Relaxed structures from a DFT study of CHF3 adsorbed on hydroxylated monoclinic HfO2(-111), with 2.3 terminal OH and 2.3 bridging OH per nm²

They can include metastable forms and reference structures, such as a clean host or a free molecule. Learned potentials proposed many of the starting structures, and made any amorphous part.

A slab (CF3H13Hf36O78), relaxed in r2SCAN+rVV10 with the first 45 atoms held:
131
Lattice="11.8704 0 0 -4.9449 11.0328 0 0 0 28" pbc="T T F"
H 5.751 0.775 5.004
H 0.148 4.439 5
H 6.411 8.122 5.001
O 6.536 0.742 5.556
O 0.933 4.409 5.553
O 7.196 8.091 5.554
H 7.313 2.317 5.789
H 1.708 5.995 5.787
H -3.897 9.674 5.787
O 7.827 3.063 6.194
O 2.221 6.74 6.193
O -3.384 10.418 6.194
O 10.59 0.437 6.717
O 4.985 4.115 6.717
O -0.62 7.793 6.717
O 4.18 0.523 6.891
O -1.425 4.201 6.891
O 4.84 7.878 6.891
O 1.743 1.992 7.309
Hf 9.5 2.307 7.263
O 8.008 5.67 7.308
Hf 3.895 5.984 7.263
O 2.403 9.348 7.307
Hf -1.71 9.662 7.263
Hf 6.26 0.164 7.485
O 8.253 0.694 7.528
Hf 3.756 2.563 7.468
Hf 0.655 3.841 7.484
O 2.648 4.372 7.528
Hf -1.849 6.241 7.467
Hf 6.92 7.519 7.484
O -2.957 8.05 7.527
Hf 4.416 9.918 7.467
Hf 0.508 0.409 7.787
Hf 6.774 4.087 7.787
Hf 1.168 7.764 7.787
O 5.817 2.115 8.188
O 0.213 5.793 8.187
O 6.478 9.47 8.187
O -0.555 2.245 8.378
O 5.71 5.923 8.378
O 0.104 9.6 8.378
O 8.502 3.201 8.729
O 2.897 6.879 8.728
O -2.708 10.556 8.728
O 3.697 2.767 9.435
O -1.906 6.448 9.438
O 4.361 10.12 9.434
O 6.612 0.147 9.784
O 1.006 3.827 9.79
O 7.278 7.503 9.791
O 0.206 0.298 9.94
O 6.471 3.977 9.939
O 0.865 7.655 9.939
Hf 5.489 1.977 10.296
Hf -0.12 5.66 10.306
Hf 6.155 9.33 10.297
Hf -0.267 2.278 10.546
Hf 6 5.956 10.545
Hf 0.392 9.631 10.544
O 4.223 0.414 10.619
O -1.382 4.09 10.62
O 4.886 7.769 10.617
O 9.626 1.68 10.674
O 4.021 5.359 10.676
Hf 2.907 7.17 10.749
O -1.583 9.037 10.682
Hf 8.51 3.493 10.753
Hf -2.701 10.849 10.752
Hf 8.362 0.118 10.982
Hf 2.753 3.797 10.987
Hf -2.841 7.471 11.001
O 1.77 1.795 11.357
O 8.035 5.471 11.361
O 2.434 9.148 11.35
O 7.233 1.946 11.501
O 1.632 5.63 11.506
O -3.971 9.303 11.51
O 4.549 3.008 11.848
O 5.212 10.361 11.848
O -1.055 6.679 11.866
O -0.28 2.535 12.577
O 5.982 6.214 12.576
O 0.391 9.899 12.573
O 8.796 3.507 12.913
O 3.198 7.205 12.921
O -2.411 10.886 12.922
O 2.421 3.661 13.086
O -3.177 7.334 13.104
O 3.086 11.011 13.081
Hf 1.468 1.685 13.513
Hf 7.729 5.349 13.51
Hf 2.138 9.037 13.496
O 5.595 1.391 13.739
O 6.256 8.748 13.746
Hf 7.589 1.922 13.801
Hf 4.492 3.213 13.811
O -0.011 5.071 13.756
Hf 1.983 5.608 13.806
Hf -3.618 9.284 13.816
Hf 5.156 10.566 13.812
Hf -1.123 6.879 13.854
O 0.242 0.097 14.009
Hf -1.265 3.465 14.037
O 6.505 3.767 14.009
Hf 5.008 7.145 14.038
O 0.907 7.462 14.014
Hf -0.605 10.829 14.023
O 9.662 1.565 14.409
O 4.058 5.246 14.402
O -1.536 8.942 14.398
O 3.262 1.668 14.572
O -2.36 5.304 14.555
O 3.921 9.019 14.576
O 0.417 2.718 15.101
O 6.681 6.388 15.099
O 1.076 10.065 15.109
H 0.926 3.465 15.508
H 7.2 7.133 15.504
H 1.594 10.827 15.494
O 7.3 1.311 15.725
O 1.707 5.051 15.741
O 7.974 8.689 15.736
H 8.085 1.274 16.278
H 2.497 5 16.286
F -0.851 6.834 16.287
H 0.484 8.364 16.322
H -3.129 8.661 16.313
C -0.176 7.816 16.993
F -1.118 8.61 17.515
F 0.459 7.206 17.98

A slab (CF3H13Hf36O78), relaxed in r2SCAN+rVV10 with the first 45 atoms held:
131
Lattice="11.8704 0 0 -4.9449 11.0328 0 0 0 28" pbc="T T F"
H 5.751 0.775 5.004
H 0.148 4.439 5
H 6.411 8.122 5.001
O 6.536 0.742 5.556
O 0.933 4.409 5.553
O 7.196 8.091 5.554
H 7.313 2.317 5.789
H 1.708 5.995 5.787
H -3.897 9.674 5.787
O 7.827 3.063 6.194
O 2.221 6.74 6.193
O -3.384 10.418 6.194
O 10.59 0.437 6.717
O 4.985 4.115 6.717
O -0.62 7.793 6.717
O 4.18 0.523 6.891
O -1.425 4.201 6.891
O 4.84 7.878 6.891
O 1.743 1.992 7.309
Hf 9.5 2.307 7.263
O 8.008 5.67 7.308
Hf 3.895 5.984 7.263
O 2.403 9.348 7.307
Hf -1.71 9.662 7.263
Hf 6.26 0.164 7.485
O 8.253 0.694 7.528
Hf 3.756 2.563 7.468
Hf 0.655 3.841 7.484
O 2.648 4.372 7.528
Hf -1.849 6.241 7.467
Hf 6.92 7.519 7.484
O -2.957 8.05 7.527
Hf 4.416 9.918 7.467
Hf 0.508 0.409 7.787
Hf 6.774 4.087 7.787
Hf 1.168 7.764 7.787
O 5.817 2.115 8.188
O 0.213 5.793 8.187
O 6.478 9.47 8.187
O -0.555 2.245 8.378
O 5.71 5.923 8.378
O 0.104 9.6 8.378
O 8.502 3.201 8.729
O 2.897 6.879 8.728
O -2.708 10.556 8.728
O 3.693 2.779 9.438
O -1.892 6.457 9.443
O 4.368 10.14 9.426
O 6.609 0.163 9.774
O 1.025 3.848 9.809
O 7.283 7.495 9.797
O 0.206 0.302 9.938
O 6.467 3.986 9.946
O 0.862 7.644 9.951
Hf 5.487 1.981 10.291
Hf -0.108 5.657 10.3
Hf 6.157 9.329 10.289
Hf -0.265 2.289 10.541
Hf 0.391 9.64 10.535
O 4.214 0.405 10.591
O -1.384 4.094 10.566
Hf 5.984 5.964 10.592
O 4.879 7.772 10.559
O 9.642 1.695 10.703
O 4.006 5.359 10.696
Hf 2.915 7.192 10.737
O -1.578 9.011 10.706
Hf 8.508 3.509 10.757
Hf -2.7 10.831 10.754
Hf 8.364 0.138 10.962
Hf 2.764 3.787 11.024
Hf -2.857 7.456 11.003
O 2.429 9.183 11.311
O 1.763 1.777 11.355
O 8.024 5.474 11.374
O 7.237 1.964 11.492
O -3.985 9.293 11.509
O 1.637 5.64 11.588
O 5.214 10.351 11.833
O 4.525 2.956 11.852
O -1.068 6.58 11.897
O -0.231 2.674 12.57
O 5.983 6.276 12.613
O 0.392 9.932 12.556
O 3.258 7.285 12.839
O 8.835 3.535 12.919
O -2.416 10.847 12.913
O 8.052 0.022 13.05
O 2.381 3.63 13.134
O -3.177 7.347 13.101
Hf 1.498 1.675 13.487
Hf 7.696 5.38 13.518
Hf 2.151 9.085 13.46
O 5.627 1.355 13.765
Hf 7.609 1.941 13.805
Hf 4.502 3.148 13.828
Hf 2.086 5.702 13.753
Hf -1.089 6.901 13.844
O 0.905 7.5 13.848
O 6.226 8.751 13.815
Hf -3.646 9.264 13.822
Hf 5.162 10.584 13.789
O 0.244 0.101 14.01
O 6.527 3.757 13.973
Hf -0.598 10.8 14.042
Hf -1.242 3.5 14.052
O 0.139 5.117 14.145
O 4.107 5.129 14.147
Hf 4.897 7.167 14.165
O 9.695 1.611 14.429
O -1.534 8.904 14.429
O -2.334 5.345 14.55
O 3.254 1.582 14.56
O 3.908 9.129 14.564
O 0.364 2.581 15.143
O 1.091 10.038 15.097
O 6.634 6.369 15.151
O 3.044 6.749 15.46
H 1.608 10.791 15.489
H 7.153 7.108 15.554
O 7.342 1.31 15.724
H 0.088 1.836 15.689
O -3.887 8.709 15.764
H 2.613 7.507 15.872
H 8.137 1.269 16.261
F 4.783 3.302 16.297
H -3.077 8.658 16.277
F 2.727 3.915 16.675
H 4.257 5.206 16.735
C 3.993 4.186 17.001
F 4.173 3.915 18.287

A slab (CF3H13Hf36O78), relaxed in r2SCAN+rVV10 with the first 45 atoms held:
131
Lattice="11.8704 0 0 -4.9449 11.0328 0 0 0 28" pbc="T T F"
H 5.751 0.775 5.004
H 0.148 4.439 5
H 6.411 8.122 5.001
O 6.536 0.742 5.556
O 0.933 4.409 5.553
O 7.196 8.091 5.554
H 7.313 2.317 5.789
H 1.708 5.995 5.787
H -3.897 9.674 5.787
O 7.827 3.063 6.194
O 2.221 6.74 6.193
O -3.384 10.418 6.194
O 10.59 0.437 6.717
O 4.985 4.115 6.717
O -0.62 7.793 6.717
O 4.18 0.523 6.891
O -1.425 4.201 6.891
O 4.84 7.878 6.891
O 1.743 1.992 7.309
Hf 9.5 2.307 7.263
O 8.008 5.67 7.308
Hf 3.895 5.984 7.263
O 2.403 9.348 7.307
Hf -1.71 9.662 7.263
Hf 6.26 0.164 7.485
O 8.253 0.694 7.528
Hf 3.756 2.563 7.468
Hf 0.655 3.841 7.484
O 2.648 4.372 7.528
Hf -1.849 6.241 7.467
Hf 6.92 7.519 7.484
O -2.957 8.05 7.527
Hf 4.416 9.918 7.467
Hf 0.508 0.409 7.787
Hf 6.774 4.087 7.787
Hf 1.168 7.764 7.787
O 5.817 2.115 8.188
O 0.213 5.793 8.187
O 6.478 9.47 8.187
O -0.555 2.245 8.378
O 5.71 5.923 8.378
O 0.104 9.6 8.378
O 8.502 3.201 8.729
O 2.897 6.879 8.728
O -2.708 10.556 8.728
O 3.701 2.773 9.439
O -1.904 6.446 9.434
O 4.357 10.122 9.434
O 6.612 0.153 9.788
O 1.012 3.826 9.792
O 7.274 7.501 9.783
O 0.204 0.3 9.938
O 6.471 3.976 9.942
O 0.866 7.655 9.939
Hf 5.485 1.982 10.305
Hf -0.111 5.654 10.297
Hf 6.151 9.331 10.293
Hf -0.267 2.279 10.543
Hf 5.999 5.954 10.547
Hf 0.392 9.635 10.547
O 4.222 0.413 10.612
O -1.382 4.092 10.61
O 4.884 7.768 10.614
O 9.622 1.683 10.678
O 4.024 5.358 10.687
O -1.582 9.035 10.68
Hf 8.512 3.497 10.752
Hf 2.906 7.173 10.752
Hf -2.7 10.847 10.752
Hf 8.359 0.119 10.984
Hf 2.763 3.792 11.001
Hf -2.849 7.473 10.984
O 1.77 1.791 11.356
O 8.038 5.473 11.356
O 2.426 9.152 11.354
O 7.232 1.951 11.518
O 1.634 5.63 11.507
O -3.977 9.301 11.498
O -1.054 6.682 11.848
O 5.208 10.361 11.843
O 4.551 2.988 11.876
O -0.281 2.546 12.57
O 5.996 6.224 12.575
O 0.388 9.919 12.58
O 8.809 3.528 12.92
O 3.197 7.217 12.918
O -2.41 10.86 12.912
O 2.422 3.661 13.096
O -3.175 7.34 13.085
O 3.084 11.018 13.085
Hf 1.464 1.675 13.502
Hf 7.737 5.362 13.512
Hf 2.133 9.041 13.509
O -0.009 5.076 13.746
O 6.257 8.75 13.736
O 5.606 1.404 13.839
Hf 7.598 1.934 13.794
Hf 1.988 5.612 13.802
Hf -1.11 6.891 13.812
Hf -3.619 9.28 13.804
Hf 5.158 10.566 13.804
Hf 4.484 3.216 13.858
O 0.241 0.093 14.001
Hf -1.253 3.474 14.035
O 6.517 3.777 13.999
Hf 5.006 7.15 14.032
O 0.901 7.457 13.997
Hf -0.607 10.82 14.049
O 9.674 1.568 14.396
O 4.058 5.267 14.381
O -1.542 8.926 14.416
O 3.24 1.635 14.535
O -2.342 5.343 14.576
O 3.925 9.025 14.574
O 0.418 2.713 15.095
O 6.681 6.393 15.1
O 1.083 10.056 15.108
H 0.938 3.46 15.495
H 7.196 7.143 15.503
H 1.607 10.785 15.515
O 1.715 5.011 15.727
O 7.963 8.695 15.731
O 7.409 1.352 15.763
H 8.275 1.255 16.171
H 2.503 4.958 16.274
H -3.123 8.661 16.285
F 4.635 3.304 16.353
H 6.18 2.24 17.098
F 4.418 1.29 17.187
C 5.124 2.417 17.299
F 4.87 2.963 18.481

A slab (CF3H13Hf36O78), relaxed in r2SCAN+rVV10 with the first 45 atoms held:
131
Lattice="11.8704 0 0 -4.9449 11.0328 0 0 0 28" pbc="T T F"
H 5.751 0.775 5.004
H 0.148 4.439 5
H 6.411 8.122 5.001
O 6.536 0.742 5.556
O 0.933 4.409 5.553
O 7.196 8.091 5.554
H 7.313 2.317 5.789
H 1.708 5.995 5.787
H -3.897 9.674 5.787
O 7.827 3.063 6.194
O 2.221 6.74 6.193
O -3.384 10.418 6.194
O 10.59 0.437 6.717
O 4.985 4.115 6.717
O -0.62 7.793 6.717
O 4.18 0.523 6.891
O -1.425 4.201 6.891
O 4.84 7.878 6.891
O 1.743 1.992 7.309
Hf 9.5 2.307 7.263
O 8.008 5.67 7.308
Hf 3.895 5.984 7.263
O 2.403 9.348 7.307
Hf -1.71 9.662 7.263
Hf 6.26 0.164 7.485
O 8.253 0.694 7.528
Hf 3.756 2.563 7.468
Hf 0.655 3.841 7.484
O 2.648 4.372 7.528
Hf -1.849 6.241 7.467
Hf 6.92 7.519 7.484
O -2.957 8.05 7.527
Hf 4.416 9.918 7.467
Hf 0.508 0.409 7.787
Hf 6.774 4.087 7.787
Hf 1.168 7.764 7.787
O 5.817 2.115 8.188
O 0.213 5.793 8.187
O 6.478 9.47 8.187
O -0.555 2.245 8.378
O 5.71 5.923 8.378
O 0.104 9.6 8.378
O 8.502 3.201 8.729
O 2.897 6.879 8.728
O -2.708 10.556 8.728
O 3.699 2.766 9.436
O -1.906 6.441 9.433
O 4.358 10.122 9.434
O 6.614 0.147 9.787
O 1.008 3.827 9.789
O 7.272 7.5 9.787
O 0.204 0.302 9.939
O 6.47 3.977 9.938
O 0.866 7.652 9.939
Hf 5.492 1.977 10.296
Hf -0.113 5.653 10.294
Hf 6.15 9.333 10.295
Hf 5.996 5.953 10.546
Hf 0.393 9.631 10.547
O 4.227 0.412 10.619
Hf -0.27 2.279 10.56
O -1.381 4.09 10.616
O 4.884 7.767 10.617
O 9.627 1.681 10.682
O 4.017 5.359 10.676
O -1.583 9.035 10.675
Hf -2.699 10.85 10.749
Hf 8.514 3.494 10.755
Hf 2.905 7.171 10.753
Hf 8.361 0.118 10.986
Hf 2.755 3.796 10.988
Hf -2.85 7.475 10.98
O 1.771 1.795 11.352
O 8.035 5.468 11.357
O 2.431 9.146 11.356
O 7.239 1.953 11.504
O 1.625 5.627 11.516
O -3.974 9.31 11.495
O 4.551 3.007 11.846
O -1.052 6.677 11.845
O 5.209 10.36 11.844
O -0.279 2.548 12.595
O 5.98 6.209 12.576
O 0.381 9.883 12.578
O 8.815 3.523 12.939
O 3.198 7.197 12.923
O -2.401 10.872 12.917
O 2.429 3.661 13.086
O -3.184 7.349 13.068
O 3.082 11.008 13.082
Hf 1.475 1.673 13.5
Hf 7.735 5.362 13.509
Hf 2.133 9.034 13.513
O 5.601 1.389 13.735
O 6.256 8.741 13.735
Hf 7.596 1.923 13.805
Hf 4.5 3.207 13.809
O -0.009 5.068 13.812
Hf 1.987 5.603 13.808
Hf -1.113 6.902 13.802
Hf -3.62 9.281 13.803
Hf 5.155 10.562 13.807
O 0.243 0.089 13.992
O 6.51 3.771 14
Hf 5.008 7.144 14.039
O 0.907 7.448 14.008
Hf -0.596 10.822 14.036
Hf -1.268 3.46 14.088
O 9.67 1.546 14.394
O 4.052 5.243 14.417
O -1.546 8.923 14.409
O -2.349 5.38 14.544
O 3.273 1.658 14.566
O 3.924 9.014 14.575
O 0.481 2.686 15.086
O 6.683 6.39 15.098
O 1.082 10.069 15.1
H 1.017 3.418 15.475
H 7.2 7.138 15.5
H 1.597 10.816 15.503
O 7.309 1.345 15.732
O 7.962 8.685 15.727
O 1.718 5.034 15.77
H 8.091 1.32 16.291
H 2.537 4.997 16.273
H -3.124 8.643 16.281
F 10.131 3.559 16.5
H -0.159 4.813 16.806
C -1.06 4.458 17.32
F -1.909 5.436 17.604
F -0.772 3.795 18.43
